Relaxed structures: Fm-3m CoSi2(110) on P63mc MgTe(11-20)

6 cells of CoSi2(110) on 2 of MgTe(11-20), with [1-10] along [0001]; the film is strained by −0.9% and −0.9% in the plane and +0.8% along its normal. The learned potential PET-MAD placed the film on the substrate, for up to three pairs of terminations. DFT then relaxed up to 6 Å on each side of the interface, with the rest of the substrate held and the rest of the film rigid, and the same atoms of each slab alone.

The interface (42 Co, 32 Mg, 84 Si and 32 Te atoms), relaxed in r2SCAN+rVV10:
190
Lattice="7.4361 0 0 0 15.7768 0 0 0 43.2" pbc="T T F"
Te 4.574 1.471 6.859
Te 0.86 6.428 6.862
Te 4.574 9.36 6.859
Te 0.86 14.316 6.862
Mg 7.114 0.871 7.58
Mg 3.399 7.025 7.582
Mg 7.114 8.76 7.58
Mg 3.399 14.914 7.582
Mg 3.771 2.609 9.245
Mg 0.056 5.284 9.243
Mg 3.771 10.497 9.245
Mg 0.056 13.173 9.243
Te 0.951 2.617 9.316
Te 4.671 5.275 9.313
Te 0.951 10.505 9.316
Te 4.671 13.163 9.313
Mg 0.02 1.315 11.592
Te 4.665 1.315 11.592
Te 0.947 6.574 11.592
Mg 3.738 6.574 11.592
Mg 0.02 9.203 11.592
Te 4.665 9.203 11.592
Te 0.947 14.462 11.592
Mg 3.738 14.462 11.592
Te 0.947 2.63 13.87
Mg 3.738 2.63 13.87
Mg 0.02 5.259 13.87
Te 4.665 5.259 13.87
Te 0.947 10.518 13.87
Mg 3.738 10.518 13.87
Mg 0.02 13.147 13.87
Te 4.665 13.147 13.87
Mg 0.02 1.315 16.147
Te 4.665 1.315 16.147
Te 0.947 6.574 16.147
Mg 3.738 6.574 16.147
Mg 0.02 9.203 16.147
Te 4.665 9.203 16.147
Te 0.947 14.462 16.147
Mg 3.738 14.462 16.147
Mg 3.743 2.618 18.392
Te 0.975 2.672 18.365
Te 4.693 5.218 18.366
Mg 0.025 5.272 18.393
Mg 3.706 10.562 18.416
Mg 7.424 13.104 18.417
Te 0.918 10.488 18.463
Te 4.636 13.178 18.464
Mg 0.058 1.236 20.525
Mg 3.777 6.657 20.524
Te 4.731 1.257 20.581
Te 1.014 6.635 20.581
Te 4.665 9.235 20.689
Te 0.946 14.434 20.689
Mg 7.42 9.201 20.8
Mg 3.701 14.468 20.799
Te 0.968 2.637 22.774
Te 4.686 5.256 22.774
Te 1.165 10.799 22.758
Te 4.882 12.872 22.759
Mg 3.99 2.527 22.893
Mg 0.272 5.367 22.893
Mg 4.207 9.425 23.422
Mg 0.488 14.245 23.422
Co 0.511 1.208 24.93
Co 4.229 6.686 24.93
Co 4.27 11.777 24.996
Co 0.551 11.894 24.996
Co 4.249 1.28 25.091
Co 0.531 6.614 25.091
Si 2.355 7.94 25.1
Si 6.163 7.982 25.059
Si 2.403 10.57 25.141
Si 6.121 13.101 25.142
Si 2.445 15.689 25.059
Si 6.074 15.73 25.1
Si 2.402 2.459 25.189
Si 6.07 2.494 25.154
Si 2.352 5.399 25.154
Si 6.12 5.435 25.19
Si 6.152 10.526 25.167
Si 2.434 13.145 25.167
Co 2.397 3.935 26.832
Co 6.115 3.959 26.831
Si 0.549 0 26.91
Si 0.526 2.575 26.887
Si 4.244 5.319 26.887
Si 4.267 7.894 26.909
Co 2.386 9.239 26.946
Co 6.104 14.431 26.947
Si 4.263 0.008 26.984
Si 4.27 2.599 26.975
Si 0.552 5.295 26.975
Si 0.544 7.886 26.984
Co 6.149 9.223 26.994
Si 4.283 10.545 26.971
Si 0.548 10.579 26.958
Si 0.565 13.125 26.971
Si 4.267 13.091 26.958
Co 2.43 14.447 26.993
Co 0.544 1.331 28.797
Si 2.401 2.656 28.815
Si 6.132 2.665 28.81
Si 2.414 5.229 28.81
Si 6.119 5.238 28.814
Co 4.262 6.563 28.797
Si 2.411 7.901 28.832
Co 0.552 11.84 28.848
Co 4.27 11.831 28.848
Si 6.129 15.77 28.832
Si 2.408 0.01 28.855
Co 4.274 1.339 28.853
Co 0.556 6.555 28.853
Si 6.126 7.884 28.855
Si 2.408 10.514 28.852
Si 6.131 10.522 28.862
Si 2.413 13.149 28.862
Si 6.126 13.157 28.852
Si 0.548 0.014 30.729
Si 4.267 0.014 30.729
Si 0.55 2.619 30.729
Si 4.268 2.619 30.729
Co 2.408 3.947 30.729
Co 6.126 3.947 30.729
Si 0.548 5.273 30.729
Si 4.267 5.273 30.729
Si 0.55 7.878 30.729
Si 4.268 7.878 30.729
Co 2.408 9.206 30.729
Co 6.126 9.206 30.729
Si 0.548 10.532 30.729
Si 4.267 10.532 30.729
Si 0.55 13.137 30.729
Si 4.268 13.137 30.729
Co 2.408 14.465 30.729
Co 6.126 14.465 30.729
Co 0.547 1.318 32.634
Co 4.265 1.318 32.634
Si 2.408 2.642 32.591
Si 6.126 2.642 32.591
Si 2.408 5.256 32.589
Si 6.126 5.256 32.589
Co 0.547 6.577 32.634
Co 4.265 6.577 32.634
Si 2.408 7.9 32.591
Si 6.126 7.9 32.591
Si 2.408 10.515 32.589
Si 6.126 10.515 32.589
Co 0.547 11.836 32.634
Co 4.265 11.836 32.634
Si 2.408 13.159 32.591
Si 6.126 13.159 32.591
Si 2.408 15.774 32.589
Si 6.126 15.774 32.589
Si 0.549 0.027 34.523
Si 4.267 0.027 34.523
Si 0.549 2.615 34.522
Si 4.267 2.615 34.522
Co 2.407 3.949 34.458
Co 6.125 3.949 34.458
Si 0.549 5.285 34.523
Si 4.267 5.285 34.523
Si 0.549 7.874 34.522
Si 4.267 7.874 34.522
Co 2.407 9.208 34.458
Co 6.125 9.208 34.458
Si 0.549 10.544 34.523
Si 4.267 10.544 34.523
Si 0.549 13.133 34.522
Si 4.267 13.133 34.522
Co 2.407 14.467 34.458
Co 6.125 14.467 34.458
Si 2.405 0.004 36.324
Si 6.123 0.004 36.324
Si 2.406 2.636 36.321
Si 6.124 2.636 36.321
Si 2.405 5.263 36.324
Si 6.123 5.263 36.324
Si 2.406 7.895 36.321
Si 6.124 7.895 36.321
Si 2.405 10.522 36.324
Si 6.123 10.522 36.324
Si 2.406 13.154 36.321
Si 6.124 13.154 36.321
Co 0.545 1.321 36.386
Co 4.263 1.321 36.386
Co 0.545 6.58 36.386
Co 4.263 6.58 36.386
Co 0.545 11.839 36.386
Co 4.263 11.839 36.386

The strained slab of Fm-3m CoSi2(110) alone (42 Co and 84 Si atoms), relaxed in r2SCAN+rVV10:
126
Lattice="7.4361 0 0 0 15.7768 0 0 0 25.6" pbc="T T F"
Co 0.546 1.316 7.071
Co 4.264 1.316 7.071
Co 0.546 6.575 7.071
Co 4.264 6.575 7.071
Co 0.546 11.834 7.071
Co 4.264 11.834 7.071
Si 2.405 2.645 7.192
Si 6.123 2.645 7.192
Si 2.405 5.246 7.192
Si 6.123 5.246 7.192
Si 2.405 7.904 7.192
Si 6.123 7.904 7.192
Si 2.405 10.505 7.192
Si 6.123 10.505 7.192
Si 2.405 13.163 7.192
Si 6.123 13.163 7.192
Si 2.405 15.764 7.192
Si 6.123 15.764 7.192
Si 0.546 0.031 8.992
Si 4.264 0.031 8.992
Si 0.546 2.601 8.992
Si 4.264 2.601 8.992
Co 2.405 3.945 9.028
Co 6.123 3.945 9.028
Si 0.546 5.29 8.992
Si 4.264 5.29 8.992
Si 0.546 7.86 8.992
Si 4.264 7.86 8.992
Co 2.405 9.204 9.028
Co 6.123 9.204 9.028
Si 0.546 10.549 8.992
Si 4.264 10.549 8.992
Si 0.546 13.119 8.992
Si 4.264 13.119 8.992
Co 2.405 14.463 9.028
Co 6.123 14.463 9.028
Co 0.546 1.316 10.896
Co 4.264 1.316 10.896
Si 2.405 2.64 10.913
Si 6.123 2.64 10.913
Si 2.405 5.25 10.913
Si 6.123 5.25 10.913
Co 0.546 6.574 10.896
Co 4.264 6.574 10.896
Si 2.405 7.899 10.913
Si 6.123 7.899 10.913
Si 2.405 10.509 10.913
Si 6.123 10.509 10.913
Co 0.546 11.833 10.896
Co 4.264 11.833 10.896
Si 2.405 13.158 10.913
Si 6.123 13.158 10.913
Si 2.405 15.768 10.913
Si 6.123 15.768 10.913
Si 0.545 0.013 12.8
Si 4.264 0.013 12.8
Si 0.547 2.618 12.8
Si 4.265 2.618 12.8
Co 2.405 3.945 12.8
Co 6.123 3.945 12.8
Si 0.545 5.271 12.8
Si 4.264 5.271 12.8
Si 0.547 7.876 12.8
Si 4.265 7.876 12.8
Co 2.405 9.204 12.8
Co 6.123 9.204 12.8
Si 0.545 10.53 12.8
Si 4.264 10.53 12.8
Si 0.547 13.135 12.8
Si 4.265 13.135 12.8
Co 2.405 14.463 12.8
Co 6.123 14.463 12.8
Co 0.544 1.316 14.705
Co 4.262 1.316 14.705
Si 2.405 2.64 14.662
Si 6.123 2.64 14.662
Si 2.405 5.254 14.66
Si 6.123 5.254 14.66
Co 0.544 6.575 14.705
Co 4.262 6.575 14.705
Si 2.405 7.899 14.662
Si 6.123 7.899 14.662
Si 2.405 10.513 14.66
Si 6.123 10.513 14.66
Co 0.544 11.834 14.705
Co 4.262 11.834 14.705
Si 2.405 13.158 14.662
Si 6.123 13.158 14.662
Si 2.405 15.772 14.66
Si 6.123 15.772 14.66
Co 2.404 3.947 16.529
Co 6.122 3.947 16.529
Co 2.404 9.206 16.529
Co 6.122 9.206 16.529
Co 2.404 14.465 16.529
Co 6.122 14.465 16.529
Si 0.546 0.025 16.594
Si 4.264 0.025 16.594
Si 0.546 2.613 16.593
Si 4.264 2.613 16.593
Si 0.546 5.284 16.594
Si 4.264 5.284 16.594
Si 0.546 7.872 16.593
Si 4.264 7.872 16.593
Si 0.546 10.543 16.594
Si 4.264 10.543 16.594
Si 0.546 13.131 16.593
Si 4.264 13.131 16.593
Si 2.402 0.002 18.395
Si 6.12 0.002 18.395
Si 2.403 2.634 18.392
Si 6.121 2.634 18.392
Si 2.402 5.261 18.395
Si 6.12 5.261 18.395
Si 2.403 7.893 18.392
Si 6.121 7.893 18.392
Si 2.402 10.52 18.395
Si 6.12 10.52 18.395
Si 2.403 13.152 18.392
Si 6.121 13.152 18.392
Co 0.542 1.32 18.457
Co 4.26 1.32 18.457
Co 0.542 6.578 18.457
Co 4.26 6.578 18.457
Co 0.542 11.837 18.457
Co 4.26 11.837 18.457
